Relaxed surfaces of Ga2SnBi2 (I4/mmm)

Miller indices refer to the conventional cell with roughly a = 3.9 Å, c = 17.5 Å. A slab's termination, or an adsorbate's site, needn't be the most stable one. Unless it was free, the lattice is the bulk crystal's, which may come from another functional.

A (116) slab with CO2H added as an adsorbate (Bi8CGa8HO2Sn4), relaxed in RPBE with the first 11 atoms held:
24
Lattice="5.6451 0 0 0 12.2026 0 0 0 22.1029" pbc="T T F"
Bi 0 7.937 6.571
Ga 1.436 10.716 6.669
Ga 4.209 10.716 6.669
Sn 0 4.552 6.901
Bi 0 1.14 7.706
Bi 2.823 5.216 8.15
Sn 2.823 2.168 8.806
Ga 1.434 8.491 8.944
Ga 4.211 8.491 8.944
Bi 2.823 10.99 9.503
Bi 0 4.073 10.1
Ga 1.385 6.555 10.63
Ga 4.245 6.57 10.701
Sn 5.607 0.601 10.808
Bi 5.644 9.735 11.539
Bi 2.75 1.795 11.929
Sn 2.813 10.711 12.657
Ga 4.464 4.348 12.848
Bi 2.716 6.836 13.104
Ga 1.469 4.156 13.477
C 1.843 3.553 15.477
O 3.187 3.63 15.774
O 1.017 3.169 16.284
H 3.319 3.315 16.696

A (116) slab with CO2H added as an adsorbate (Bi8CGa8HO2Sn4), relaxed in RPBE with the first 11 atoms held:
24
Lattice="5.6451 0 0 0 12.2026 0 0 0 22.1029" pbc="T T F"
Bi 0 7.937 6.571
Ga 1.436 10.716 6.669
Ga 4.209 10.716 6.669
Sn 0 4.552 6.901
Bi 0 1.14 7.706
Bi 2.823 5.216 8.15
Sn 2.823 2.168 8.806
Ga 1.434 8.491 8.944
Ga 4.211 8.491 8.944
Bi 2.823 10.99 9.503
Bi 0 4.073 10.1
Ga 1.387 6.553 10.629
Ga 4.244 6.567 10.693
Sn 5.615 0.607 10.81
Bi 0.001 9.739 11.534
Bi 2.758 1.804 11.923
Sn 2.815 10.71 12.656
Ga 4.468 4.373 12.883
Bi 2.724 6.873 13.099
Ga 1.489 4.188 13.425
C 2.164 3.67 15.383
O 3.37 3.612 15.594
H 0.384 3.479 16.104
O 1.307 3.394 16.413
